Relaxed structures: P63/mmc Cd(0001) on Pnma SrCaGe(100)

6 cells of Cd(0001) on 1 of SrCaGe(100), with [1-100] along [010]; the film is strained by +1.9% and −4.7% in the plane and +3.2% along its normal. The learned potential PET-MAD placed the film on the substrate, for up to three pairs of terminations. DFT then relaxed up to 6 Å on each side of the interface, with the rest of the substrate held and the rest of the film rigid, and the same atoms of each slab alone.

The interface (Ca12Cd30Ge12Sr12), relaxed in r2SCAN+rVV10:
66
Lattice="4.9227 0 0 0 9.1155 0 0 0 50.4" pbc="T T F"
Sr 1.231 7.435 6.758
Ca 1.227 3.66 7.4
Ge 3.691 5.596 7.983
Ge 1.231 0.964 8.598
Ca 3.695 8.568 9.163
Sr 3.694 2.925 10.118
Sr 1.232 6.218 10.501
Ca 1.23 0.674 11.581
Ge 3.692 8.149 12.206
Ge 1.231 3.591 12.479
Ca 3.692 5.234 13.17
Sr 3.692 1.632 14.19
Sr 1.231 7.484 14.539
Ca 1.231 3.881 15.559
Ge 3.692 5.525 16.251
Ge 1.231 0.967 16.523
Ca 3.692 8.439 17.214
Sr 3.692 2.926 18.235
Sr 1.231 6.189 18.583
Ca 1.231 0.677 19.604
Ge 3.692 8.149 20.295
Ge 1.231 3.591 20.568
Ca 3.692 5.234 21.259
Sr 3.692 1.632 22.279
Sr 1.231 7.484 22.628
Ca 1.231 3.881 23.648
Ge 3.692 5.525 24.34
Ge 1.231 0.967 24.612
Ca 3.688 8.429 25.3
Sr 3.688 2.922 26.275
Sr 1.229 6.167 26.714
Ca 1.222 0.526 27.725
Ge 3.678 8.134 28.287
Ge 1.227 3.555 28.584
Ca 3.696 5.442 29.509
Sr 3.687 1.885 29.877
Cd 3.642 8.075 31.367
Cd 1.226 3.67 31.472
Cd 1.174 0.602 32.228
Cd 1.175 6.614 32.2
Cd 3.675 5.019 32.617
Cd 3.673 2.039 32.976
Cd 2.022 8.162 34.681
Cd 1.936 5.129 35.072
Cd 4.446 6.672 35.142
Cd 4.443 0.45 35.348
Cd 1.901 2.056 35.293
Cd 4.421 3.644 35.34
Cd 1.111 0.543 38.026
Cd 3.573 2.062 38.026
Cd 1.111 3.582 38.026
Cd 3.573 5.101 38.026
Cd 1.111 6.62 38.026
Cd 3.573 8.139 38.026
Cd 4.432 0.55 40.837
Cd 1.971 2.069 40.837
Cd 4.432 3.588 40.837
Cd 1.971 5.108 40.837
Cd 4.432 6.627 40.837
Cd 1.971 8.146 40.837
Cd 1.071 0.551 43.711
Cd 3.533 2.07 43.711
Cd 1.071 3.589 43.711
Cd 3.533 5.108 43.711
Cd 1.071 6.628 43.711
Cd 3.533 8.147 43.711

The strained slab of P63/mmc Cd(0001) alone (Cd30), relaxed in r2SCAN+rVV10:
30
Lattice="4.9227 0 0 0 9.1155 0 0 0 25.6" pbc="T T F"
Cd 1.073 0.552 7.03
Cd 3.535 2.071 7.03
Cd 1.073 3.59 7.03
Cd 3.535 5.11 7.03
Cd 1.073 6.629 7.03
Cd 3.535 8.148 7.03
Cd 4.385 0.551 9.864
Cd 1.923 2.071 9.864
Cd 4.385 3.59 9.864
Cd 1.923 5.109 9.864
Cd 4.385 6.628 9.864
Cd 1.923 8.148 9.864
Cd 1.065 0.547 12.794
Cd 3.526 2.067 12.794
Cd 1.065 3.586 12.794
Cd 3.526 5.105 12.794
Cd 1.065 6.624 12.794
Cd 3.526 8.143 12.794
Cd 4.385 0.554 15.604
Cd 1.924 2.073 15.604
Cd 4.385 3.593 15.604
Cd 1.924 5.112 15.604
Cd 4.385 6.631 15.604
Cd 1.924 8.15 15.604
Cd 1.025 0.555 18.479
Cd 3.486 2.074 18.479
Cd 1.025 3.593 18.479
Cd 3.486 5.112 18.479
Cd 1.025 6.632 18.479
Cd 3.486 8.151 18.479
